Relaxed structures from a DFT study of these cases:
- the reaction Y* + 3 F* → Y vacancy + YF3(g) at a top Y atom (originally bonded to 8 F) on YF3(010)
- the reaction Y* + F* + Hhfac(g) → Y(hfac)* + HF(g) at a top Y atom (originally bonded to 8 F) on YF3(010)
- the reaction Y(hfac)* + 2 F* → Y vacancy + YF2(hfac)(g) at a top Y atom (originally bonded to 8 F) on YF3(010)
- the reaction Y* + 3 F* + Hhfac(g) → Y vacancy + YF2(hfac)(g) + HF(g) at a top Y atom (originally bonded to 8 F) on YF3(010)
- the etch reaction YF3(s) + Hhfac(g) → YF2(hfac)(g) + HF(g) of bulk YF3 (Pnma)
- a top Y atom (originally bonded to 8 F) carrying 1 hfac (the surface has 1 F fewer) on YF3(010)

They can include metastable forms and reference structures, such as a clean host or a free molecule. Learned potentials proposed many of the starting structures, and made any amorphous part.

A slab (C5F113HO2Y36), relaxed in r2SCAN+rVV10 with the first 36 atoms held:
157
Lattice="13.0249 0 0 4.3416 12.7437 0 0 0 30" pbc="T T F"
F 1.567 1.014 6
F 5.909 1.014 6
F 10.25 1.014 6
F 4.946 4.2 6
F 9.287 4.2 6
F 13.629 4.2 6
F 5.909 7.386 6
F 10.25 7.386 6
F 14.592 7.386 6
F 4.946 10.572 6
F 9.287 10.572 6
F 13.629 10.572 6
F 3.89 0.137 7.216
F 8.231 0.137 7.216
F 12.573 0.137 7.216
F 2.623 3.323 7.216
F 6.965 3.323 7.216
F 11.306 3.323 7.216
F 3.889 6.509 7.216
F 8.231 6.509 7.216
F 12.573 6.509 7.216
F 6.965 9.695 7.216
F 11.306 9.695 7.216
F 15.648 9.695 7.216
Y 4.694 2.387 7.258
Y 9.035 2.386 7.258
Y 13.377 2.387 7.258
Y 6.161 5.572 7.258
Y 10.502 5.572 7.258
Y 14.844 5.572 7.258
Y 4.694 8.758 7.258
Y 9.035 8.758 7.258
Y 13.377 8.758 7.258
Y 6.161 11.944 7.258
Y 10.502 11.944 7.258
Y 14.844 11.944 7.258
F 1.619 1.057 8.569
F 5.962 1.057 8.569
F 10.304 1.059 8.57
F 4.896 4.245 8.571
F 9.235 4.245 8.572
F 13.573 4.248 8.569
F 5.959 7.428 8.575
F 10.298 7.429 8.58
F 14.642 7.43 8.572
F 4.894 10.614 8.572
F 9.236 10.61 8.576
F 13.578 10.609 8.572
F 3.821 2.14 9.382
F 8.164 2.14 9.385
F 12.504 2.145 9.388
F 2.694 5.328 9.384
F 7.041 5.333 9.396
F 11.371 5.339 9.402
F 3.818 8.515 9.389
F 8.158 8.51 9.395
F 12.496 8.508 9.402
F 7.034 11.694 9.388
F 11.379 11.695 9.383
F 15.714 11.699 9.387
Y 2.463 0.828 10.676
Y 6.804 0.828 10.673
Y 11.145 0.836 10.683
F 1.792 3.045 10.679
F 6.142 3.048 10.677
F 10.478 3.051 10.678
Y 4.05 4.016 10.679
Y 8.391 4.014 10.683
Y 12.735 4.024 10.679
F 4.721 6.23 10.691
F 9.068 6.231 10.71
F 13.395 6.237 10.691
Y 2.462 7.202 10.682
Y 6.806 7.206 10.694
Y 11.125 7.214 10.716
F 6.138 9.417 10.701
F 10.473 9.414 10.692
F 14.816 9.416 10.69
Y 4.047 10.393 10.683
Y 8.389 10.38 10.699
Y 12.736 10.386 10.682
F 4.71 12.609 10.678
F 9.062 12.595 10.681
F 13.399 12.603 10.68
F 3.827 2.135 11.959
F 8.164 2.131 11.968
F 12.499 2.15 11.976
F 2.678 5.318 11.96
F 7.049 5.327 11.989
F 11.369 5.331 11.987
F 3.829 8.509 11.973
F 8.188 8.488 11.986
F 12.481 8.518 11.996
F 7.027 11.702 11.968
F 11.371 11.689 11.965
F 15.697 11.702 11.968
F 1.615 1.056 12.783
F 5.97 1.061 12.779
F 10.306 1.061 12.799
F 4.894 4.243 12.784
F 9.247 4.214 12.798
F 13.56 4.252 12.8
F 5.982 7.428 12.814
F 14.636 7.432 12.784
F 4.85 10.644 12.79
F 9.23 10.605 12.812
F 13.563 10.614 12.805
F 10.31 7.417 12.945
F 6.914 9.735 14.028
F 8.241 0.124 14.138
F 3.883 0.165 14.125
Y 4.693 2.382 14.094
Y 9.007 2.357 14.109
Y 13.396 2.384 14.104
F 2.631 3.312 14.104
F 6.948 3.312 14.133
Y 10.535 5.498 14.112
Y 6.159 5.563 14.111
Y 14.856 5.572 14.097
F 3.878 6.495 14.091
Y 4.689 8.762 14.103
Y 13.381 8.757 14.115
F 15.645 9.695 14.139
Y 6.156 11.947 14.099
Y 14.852 11.94 14.108
Y 10.511 11.951 14.089
F 12.572 0.147 14.153
F 11.317 3.313 14.174
F 8.252 6.482 14.231
F 12.584 6.503 14.164
Y 8.963 8.789 14.2
F 11.296 9.66 14.226
F 5.926 1.022 15.349
F 1.575 1.016 15.365
F 10.237 1.003 15.373
F 4.934 4.195 15.361
F 9.237 4.165 15.359
F 13.699 4.174 15.37
F 5.81 7.334 15.383
F 14.622 7.392 15.353
F 4.943 10.572 15.36
F 13.643 10.57 15.376
F 9.301 10.686 15.366
O 10.281 7.344 15.652
O 7.923 8.673 16.277
F 11.505 5.169 16.513
C 10.216 7.083 16.91
F 12.53 6.91 17.314
C 11.385 6.225 17.378
C 8.125 8.207 17.396
C 9.256 7.457 17.809
F 6.095 9.271 18.025
C 7.017 8.418 18.448
F 11.253 5.726 18.598
F 6.424 7.242 18.715
H 9.337 7.138 18.836
F 7.536 8.883 19.599

A slab (C5F113HO2Y36), relaxed in r2SCAN+rVV10 with the first 36 atoms held:
157
Lattice="13.0249 0 0 4.3416 12.7437 0 0 0 30" pbc="T T F"
F 1.567 1.014 6
F 5.909 1.014 6
F 10.25 1.014 6
F 4.946 4.2 6
F 9.287 4.2 6
F 13.629 4.2 6
F 5.909 7.386 6
F 10.25 7.386 6
F 14.592 7.386 6
F 4.946 10.572 6
F 9.287 10.572 6
F 13.629 10.572 6
F 3.89 0.137 7.216
F 8.231 0.137 7.216
F 12.573 0.137 7.216
F 2.623 3.323 7.216
F 6.965 3.323 7.216
F 11.306 3.323 7.216
F 3.889 6.509 7.216
F 8.231 6.509 7.216
F 12.573 6.509 7.216
F 6.965 9.695 7.216
F 11.306 9.695 7.216
F 15.648 9.695 7.216
Y 4.694 2.387 7.258
Y 9.035 2.386 7.258
Y 13.377 2.387 7.258
Y 6.161 5.572 7.258
Y 10.502 5.572 7.258
Y 14.844 5.572 7.258
Y 4.694 8.758 7.258
Y 9.035 8.758 7.258
Y 13.377 8.758 7.258
Y 6.161 11.944 7.258
Y 10.502 11.944 7.258
Y 14.844 11.944 7.258
F 1.616 1.059 8.571
F 5.965 1.061 8.57
F 10.303 1.059 8.571
F 4.895 4.244 8.572
F 9.241 4.242 8.581
F 13.578 4.243 8.575
F 5.96 7.423 8.571
F 10.302 7.426 8.576
F 14.642 7.427 8.572
F 4.893 10.615 8.569
F 9.234 10.615 8.568
F 13.575 10.615 8.57
F 3.818 2.142 9.384
F 12.497 2.148 9.397
F 8.167 2.153 9.402
F 2.694 5.328 9.39
F 7.043 5.32 9.4
F 11.379 5.327 9.396
F 3.822 8.51 9.383
F 8.16 8.508 9.383
F 12.504 8.511 9.392
F 7.033 11.7 9.382
F 11.374 11.7 9.387
F 15.717 11.699 9.386
Y 2.462 0.831 10.68
Y 6.803 0.836 10.679
Y 11.147 0.828 10.682
F 1.791 3.045 10.692
F 6.142 3.049 10.69
F 10.471 3.046 10.71
Y 4.051 4.016 10.682
Y 8.414 4.026 10.715
Y 12.73 4.022 10.695
F 4.723 6.226 10.688
F 9.064 6.229 10.693
F 13.398 6.233 10.702
Y 2.465 7.206 10.683
Y 6.804 7.197 10.68
Y 11.147 7.199 10.701
F 6.139 9.414 10.676
F 10.475 9.415 10.683
F 14.826 9.421 10.68
Y 4.054 10.388 10.678
Y 8.389 10.387 10.673
Y 12.733 10.391 10.681
F 4.715 12.608 10.677
F 9.06 12.602 10.68
F 13.401 12.608 10.678
F 3.833 2.131 11.96
F 8.168 2.144 11.986
F 12.489 2.143 11.991
F 2.685 5.324 11.973
F 7.056 5.327 11.994
F 11.348 5.307 11.986
F 3.845 8.508 11.963
F 8.163 8.504 11.965
F 12.508 8.523 11.973
F 7.021 11.69 11.961
F 11.377 11.704 11.972
F 15.724 11.695 11.969
F 10.294 1.03 12.798
F 1.616 1.056 12.786
F 5.977 1.064 12.798
F 4.9 4.244 12.785
F 13.555 4.246 12.815
F 5.98 7.422 12.803
F 10.305 7.426 12.814
F 14.684 7.458 12.789
F 4.886 10.613 12.791
F 9.225 10.616 12.778
F 13.585 10.623 12.793
F 9.228 4.23 12.944
F 12.62 6.553 14.029
F 3.874 0.128 14.103
F 12.595 0.122 14.138
Y 9.003 2.31 14.11
Y 4.68 2.382 14.097
Y 13.379 2.382 14.112
F 2.633 3.309 14.091
Y 6.158 5.565 14.114
Y 14.849 5.579 14.103
F 3.896 6.509 14.141
Y 4.698 8.752 14.104
Y 9.012 8.765 14.09
Y 13.381 8.763 14.102
F 6.943 9.69 14.136
F 11.316 9.733 14.14
F 15.659 9.688 14.141
Y 6.155 11.942 14.099
Y 10.484 11.937 14.099
Y 14.878 11.916 14.109
F 8.222 0.128 14.171
F 6.954 3.314 14.163
F 11.287 3.3 14.232
Y 10.571 5.607 14.2
F 8.241 6.47 14.22
F 9.256 10.578 15.349
F 1.577 1.012 15.364
F 5.837 0.984 15.369
F 10.305 0.982 15.357
F 4.916 4.201 15.354
F 13.729 4.152 15.384
F 5.906 7.381 15.374
F 14.592 7.386 15.361
F 10.227 7.504 15.367
F 4.938 10.569 15.364
F 13.656 10.568 15.374
O 9.254 4.159 15.652
O 11.612 5.491 16.276
F 8.033 1.98 16.511
C 9.322 3.894 16.909
F 7.01 3.716 17.322
C 8.156 3.033 17.379
C 11.412 5.022 17.394
C 10.284 4.268 17.806
F 13.45 6.075 18.018
C 12.518 5.238 18.448
F 8.294 2.529 18.596
F 13.096 4.059 18.736
H 10.207 3.945 18.833
F 11.997 5.724 19.589

A slab (C5F113HO2Y36), relaxed in r2SCAN+rVV10 with the first 36 atoms held:
157
Lattice="13.0249 0 0 4.3416 12.7437 0 0 0 30" pbc="T T F"
F 1.567 1.014 6
F 5.909 1.014 6
F 10.25 1.014 6
F 4.946 4.2 6
F 9.287 4.2 6
F 13.629 4.2 6
F 5.909 7.386 6
F 10.25 7.386 6
F 14.592 7.386 6
F 4.946 10.572 6
F 9.287 10.572 6
F 13.629 10.572 6
F 3.89 0.137 7.216
F 8.231 0.137 7.216
F 12.573 0.137 7.216
F 2.623 3.323 7.216
F 6.965 3.323 7.216
F 11.306 3.323 7.216
F 3.889 6.509 7.216
F 8.231 6.509 7.216
F 12.573 6.509 7.216
F 6.965 9.695 7.216
F 11.306 9.695 7.216
F 15.648 9.695 7.216
Y 4.694 2.387 7.258
Y 9.035 2.386 7.258
Y 13.377 2.387 7.258
Y 6.161 5.572 7.258
Y 10.502 5.572 7.258
Y 14.844 5.572 7.258
Y 4.694 8.758 7.258
Y 9.035 8.758 7.258
Y 13.377 8.758 7.258
Y 6.161 11.944 7.258
Y 10.502 11.944 7.258
Y 14.844 11.944 7.258
F 1.619 1.057 8.57
F 5.963 1.057 8.568
F 10.305 1.058 8.57
F 4.897 4.245 8.572
F 9.238 4.245 8.574
F 13.573 4.247 8.573
F 5.959 7.427 8.572
F 10.297 7.426 8.582
F 14.643 7.43 8.571
F 4.895 10.614 8.572
F 9.234 10.613 8.571
F 13.578 10.61 8.571
F 3.818 2.142 9.382
F 8.165 2.144 9.385
F 12.506 2.145 9.392
F 2.694 5.328 9.386
F 7.043 5.331 9.396
F 11.371 5.337 9.407
F 3.821 8.514 9.389
F 8.155 8.512 9.389
F 12.496 8.506 9.401
F 7.031 11.699 9.387
F 11.376 11.692 9.383
F 15.717 11.697 9.388
Y 2.462 0.834 10.681
Y 6.807 0.829 10.671
Y 11.149 0.833 10.684
F 1.794 3.049 10.69
F 6.143 3.049 10.682
F 10.482 3.048 10.684
Y 4.051 4.017 10.681
Y 8.401 4.018 10.692
Y 12.73 4.025 10.693
F 4.72 6.232 10.686
F 9.064 6.241 10.712
F 13.398 6.237 10.695
Y 2.461 7.203 10.681
Y 6.802 7.202 10.685
Y 11.131 7.203 10.723
F 6.142 9.418 10.693
F 10.467 9.407 10.693
F 14.819 9.416 10.687
Y 4.05 10.391 10.683
Y 8.387 10.389 10.677
Y 12.736 10.385 10.679
F 4.716 12.605 10.682
F 9.061 12.597 10.673
F 13.401 12.599 10.675
F 3.838 2.132 11.955
F 8.17 2.128 11.961
F 12.506 2.146 11.979
F 2.682 5.326 11.966
F 7.048 5.333 11.988
F 11.373 5.335 12.002
F 3.83 8.511 11.972
F 8.182 8.497 11.976
F 12.487 8.519 11.99
F 7.031 11.7 11.973
F 11.373 11.686 11.965
F 15.713 11.694 11.973
F 5.97 1.048 12.777
F 10.304 1.043 12.792
F 1.614 1.059 12.791
F 9.243 4.227 12.805
F 4.891 4.259 12.783
F 13.556 4.257 12.818
F 5.979 7.433 12.803
F 14.655 7.438 12.79
F 4.879 10.624 12.795
F 9.232 10.608 12.785
F 13.569 10.615 12.799
F 10.32 7.423 12.955
F 8.233 0.117 14.135
F 3.886 0.155 14.127
Y 4.704 2.386 14.089
Y 9.009 2.358 14.097
Y 13.386 2.389 14.118
F 2.657 3.308 14.077
F 6.927 3.293 14.098
F 11.286 3.275 14.148
Y 6.171 5.565 14.11
Y 14.866 5.572 14.105
F 3.898 6.506 14.13
Y 4.685 8.757 14.104
Y 8.967 8.79 14.115
Y 13.387 8.757 14.107
F 6.937 9.709 14.111
F 15.648 9.696 14.147
Y 10.509 11.948 14.089
Y 14.849 11.939 14.11
Y 6.154 11.956 14.105
F 12.576 0.136 14.157
Y 10.537 5.5 14.189
F 8.243 6.524 14.214
F 12.579 6.555 14.153
F 11.289 9.659 14.214
F 9.14 4.152 15.345
F 9.262 10.641 15.327
F 1.575 1.015 15.369
F 5.922 1.008 15.352
F 10.229 0.995 15.37
F 4.953 4.203 15.362
F 13.781 4.152 15.38
F 5.886 7.379 15.367
F 14.614 7.39 15.367
F 4.951 10.568 15.368
F 13.635 10.567 15.374
O 10.104 7.42 15.723
O 11.477 5.083 16.249
F 8.027 8.702 16.599
C 9.907 7.344 16.986
C 11.287 5.404 17.425
C 8.959 8.406 17.552
C 10.455 6.451 17.875
F 9.604 9.531 17.859
F 12.132 3.296 18.103
C 12.068 4.577 18.464
F 13.319 5.054 18.552
F 8.299 7.993 18.629
H 10.241 6.553 18.927
F 11.515 4.644 19.684

A slab (C5F113HO2Y36), relaxed in r2SCAN+rVV10 with the first 36 atoms held:
157
Lattice="13.0249 0 0 4.3416 12.7437 0 0 0 30" pbc="T T F"
F 1.567 1.014 6
F 5.909 1.014 6
F 10.25 1.014 6
F 4.946 4.2 6
F 9.287 4.2 6
F 13.629 4.2 6
F 5.909 7.386 6
F 10.25 7.386 6
F 14.592 7.386 6
F 4.946 10.572 6
F 9.287 10.572 6
F 13.629 10.572 6
F 3.89 0.137 7.216
F 8.231 0.137 7.216
F 12.573 0.137 7.216
F 2.623 3.323 7.216
F 6.965 3.323 7.216
F 11.306 3.323 7.216
F 3.889 6.509 7.216
F 8.231 6.509 7.216
F 12.573 6.509 7.216
F 6.965 9.695 7.216
F 11.306 9.695 7.216
F 15.648 9.695 7.216
Y 4.694 2.387 7.258
Y 9.035 2.386 7.258
Y 13.377 2.387 7.258
Y 6.161 5.572 7.258
Y 10.502 5.572 7.258
Y 14.844 5.572 7.258
Y 4.694 8.758 7.258
Y 9.035 8.758 7.258
Y 13.377 8.758 7.258
Y 6.161 11.944 7.258
Y 10.502 11.944 7.258
Y 14.844 11.944 7.258
F 1.615 1.059 8.572
F 5.964 1.061 8.573
F 10.3 1.06 8.574
F 4.895 4.244 8.571
F 9.24 4.24 8.582
F 13.578 4.242 8.572
F 5.962 7.424 8.57
F 10.303 7.427 8.571
F 14.641 7.427 8.572
F 4.892 10.616 8.569
F 9.234 10.615 8.569
F 13.574 10.616 8.571
F 3.818 2.142 9.385
F 12.495 2.146 9.396
F 8.166 2.15 9.407
F 2.692 5.328 9.389
F 7.043 5.319 9.4
F 11.38 5.327 9.39
F 3.82 8.509 9.383
F 8.165 8.508 9.387
F 12.504 8.514 9.388
F 7.035 11.701 9.381
F 11.373 11.702 9.391
F 15.715 11.701 9.387
Y 2.462 0.831 10.682
Y 6.807 0.838 10.692
Y 11.138 0.832 10.692
F 1.792 3.046 10.687
F 6.139 3.05 10.694
F 10.473 3.056 10.713
Y 4.052 4.016 10.68
Y 8.406 4.016 10.723
Y 12.735 4.018 10.685
F 4.722 6.228 10.686
F 9.067 6.223 10.696
F 13.395 6.232 10.693
Y 2.462 7.204 10.682
Y 6.805 7.198 10.678
Y 11.148 7.205 10.678
F 6.137 9.411 10.672
F 10.477 9.416 10.68
F 14.821 9.415 10.678
Y 4.051 10.387 10.676
Y 8.389 10.391 10.677
Y 12.73 10.392 10.684
F 4.712 12.609 10.682
F 9.058 12.606 10.689
F 13.397 12.606 10.684
F 3.83 2.139 11.966
F 8.163 2.148 12.002
F 12.489 2.149 11.989
F 2.685 5.324 11.971
F 7.049 5.33 11.989
F 11.353 5.315 11.977
F 3.831 8.503 11.966
F 8.161 8.509 11.969
F 12.503 8.511 11.975
F 7.012 11.688 11.956
F 11.372 11.701 11.976
F 15.715 11.69 11.963
F 10.296 1.043 12.805
F 1.62 1.073 12.783
F 5.981 1.068 12.817
F 4.883 4.249 12.79
F 13.559 4.251 12.803
F 5.976 7.427 12.798
F 10.3 7.429 12.788
F 14.656 7.433 12.794
F 4.886 10.602 12.785
F 9.23 10.615 12.786
F 13.585 10.605 12.788
F 9.216 4.236 12.956
F 3.851 0.122 14.078
F 8.253 0.089 14.147
F 12.613 0.109 14.1
Y 4.672 2.382 14.105
Y 13.367 2.385 14.11
F 2.614 3.319 14.127
Y 6.15 5.567 14.106
Y 10.566 5.608 14.115
Y 14.857 5.57 14.104
F 3.894 6.511 14.144
F 12.597 6.524 14.114
Y 4.701 8.754 14.105
Y 9.017 8.767 14.093
Y 13.384 8.765 14.107
F 6.948 9.691 14.141
F 11.316 9.718 14.143
F 15.656 9.674 14.136
Y 6.145 11.948 14.092
Y 10.494 11.94 14.115
Y 14.876 11.919 14.098
Y 9 2.314 14.19
F 11.295 3.342 14.215
F 6.957 3.366 14.154
F 8.246 6.472 14.211
F 10.399 0.971 15.345
F 10.265 7.459 15.329
F 1.559 1.02 15.364
F 5.757 0.96 15.379
F 4.921 4.202 15.367
F 13.655 4.194 15.368
F 5.909 7.382 15.372
F 14.589 7.377 15.368
F 4.933 10.569 15.362
F 9.267 10.567 15.357
F 13.662 10.556 15.373
O 9.431 4.234 15.723
O 8.06 1.898 16.251
F 11.509 5.519 16.592
C 9.634 4.157 16.985
C 8.253 2.218 17.427
C 10.582 5.219 17.55
C 9.086 3.264 17.875
F 9.938 6.342 17.863
F 7.431 0.104 18.112
C 7.475 1.387 18.466
F 6.218 1.849 18.543
F 11.248 4.803 18.622
H 9.303 3.367 18.927
F 8.02 1.468 19.689
